Relaxed surfaces of Cu2SiS3 (Cmc21)

Miller indices refer to the conventional cell with roughly a = 10.9 Å, b = 6.4 Å, c = 6.0 Å. A slab's termination, or an adsorbate's site, needn't be the most stable one. Unless it was free, the lattice is the bulk crystal's, which may come from another functional.

A (100) slab with H added as an adsorbate (8 Cu, 1 H, 12 S and 4 Si atoms, net moment 1 μB), relaxed in r2SCAN with the first 12 atoms held:
25
Lattice="6.0431 0 0 0 6.3515 0 0 0 23.1215" pbc="T T F"
S 5.346 2.007 5.767
S 2.324 4.344 5.767
Cu 3.255 2.401 6.409
Cu 0.233 3.95 6.409
S 2.068 0.951 7.615
Si 5.864 1.098 7.565
Si 2.842 5.253 7.565
S 5.09 5.401 7.615
Cu 3.055 2.138 9.332
Cu 0.033 4.213 9.332
S 5.318 2.056 9.361
S 2.297 4.296 9.361
Cu 0.033 1.037 11.286
S 2.297 1.119 11.265
S 5.324 5.227 11.266
Cu 3.059 5.313 11.288
S 5.104 2.205 12.991
S 2.071 4.124 13.004
Si 2.858 2.074 13.057
Si 5.867 4.263 13.059
Cu 3.242 5.57 14.226
Cu 0.126 0.923 14.638
S 2.363 1.177 14.865
S 5.331 5.153 14.86
H 5.645 1.54 15.931

A (100) slab with H added as an adsorbate (8 Cu, 1 H, 12 S and 4 Si atoms, net moment 1 μB), relaxed in r2SCAN with the first 12 atoms held:
25
Lattice="6.0431 0 0 0 6.3515 0 0 0 23.1215" pbc="T T F"
S 5.346 2.007 5.767
S 2.324 4.344 5.767
Cu 3.255 2.401 6.409
Cu 0.233 3.95 6.409
S 2.068 0.951 7.615
Si 5.864 1.098 7.565
Si 2.842 5.253 7.565
S 5.09 5.401 7.615
Cu 3.055 2.138 9.332
Cu 0.033 4.213 9.332
S 5.318 2.056 9.361
S 2.297 4.296 9.361
S 2.177 1.137 11.173
Cu 5.997 0.96 11.274
S 5.322 5.129 11.276
Cu 3.046 5.367 11.387
H 3.581 0.101 12.868
S 5.103 2.126 13.038
S 2.069 3.947 13.037
Si 2.901 1.741 13.1
Si 5.918 4.171 13.086
Cu 3.217 5.575 14.199
Cu 0.196 0.678 14.3
S 5.319 5.064 14.875
S 2.23 1.142 14.999

A (100) slab (8 Cu, 12 S and 4 Si atoms), relaxed in HSE06+D4 with the first 12 atoms held:
24
Lattice="6.0431 0 0 0 6.3515 0 0 0 23.1215" pbc="T T F"
S 5.346 2.007 5.767
S 2.324 4.344 5.767
Cu 3.255 2.401 6.409
Cu 0.233 3.95 6.409
S 2.068 0.951 7.615
Si 5.864 1.098 7.565
Si 2.842 5.253 7.565
S 5.09 5.401 7.615
Cu 3.055 2.138 9.332
Cu 0.033 4.213 9.332
S 5.318 2.056 9.361
S 2.297 4.296 9.361
Cu 0.039 1.028 11.269
S 2.304 1.128 11.263
S 5.326 5.224 11.263
Cu 3.06 5.323 11.269
Si 2.84 2.087 13.038
S 5.071 2.24 12.98
S 2.049 4.112 12.98
Si 5.862 4.264 13.038
Cu 0.223 0.788 14.222
Cu 3.245 5.564 14.222
S 2.34 1.196 14.835
S 5.362 5.156 14.835

A (100) slab with H added as an adsorbate (8 Cu, 1 H, 12 S and 4 Si atoms, net moment 1 μB), relaxed in HSE06+D4 with the first 12 atoms held:
25
Lattice="6.0431 0 0 0 6.3515 0 0 0 23.1215" pbc="T T F"
S 5.346 2.007 5.767
S 2.324 4.344 5.767
Cu 3.255 2.401 6.409
Cu 0.233 3.95 6.409
S 2.068 0.951 7.615
Si 5.864 1.098 7.565
Si 2.842 5.253 7.565
S 5.09 5.401 7.615
Cu 3.055 2.138 9.332
Cu 0.033 4.213 9.332
S 5.318 2.056 9.361
S 2.297 4.296 9.361
Cu 0.041 1.026 11.269
S 2.304 1.126 11.268
S 5.331 5.222 11.271
Cu 3.065 5.322 11.269
Si 2.858 2.089 13.035
S 5.087 2.222 12.963
S 2.058 4.112 12.979
Si 5.871 4.25 13.038
Cu 3.236 5.559 14.238
Cu 0.13 0.906 14.621
S 2.378 1.208 14.842
S 5.351 5.119 14.841
H 5.618 1.523 15.904

A (100) slab with H added as an adsorbate (8 Cu, 1 H, 12 S and 4 Si atoms, net moment 1 μB), relaxed in HSE06+D4 with the first 12 atoms held:
25
Lattice="6.0431 0 0 0 6.3515 0 0 0 23.1215" pbc="T T F"
S 5.346 2.007 5.767
S 2.324 4.344 5.767
Cu 3.255 2.401 6.409
Cu 0.233 3.95 6.409
S 2.068 0.951 7.615
Si 5.864 1.098 7.565
Si 2.842 5.253 7.565
S 5.09 5.401 7.615
Cu 3.055 2.138 9.332
Cu 0.033 4.213 9.332
S 5.318 2.056 9.361
S 2.297 4.296 9.361
S 5.168 5.201 11.181
S 2.291 1.255 11.268
Cu 2.928 5.421 11.26
Cu 0.026 0.944 11.367
H 0.577 0.059 12.765
S 5.001 2.395 12.996
S 1.974 4.245 12.995
Si 2.806 2.226 13.066
Si 5.799 4.466 13.057
Cu 0.168 0.791 14.174
Cu 3.13 5.706 14.273
S 2.261 1.355 14.864
S 5.213 5.216 14.902
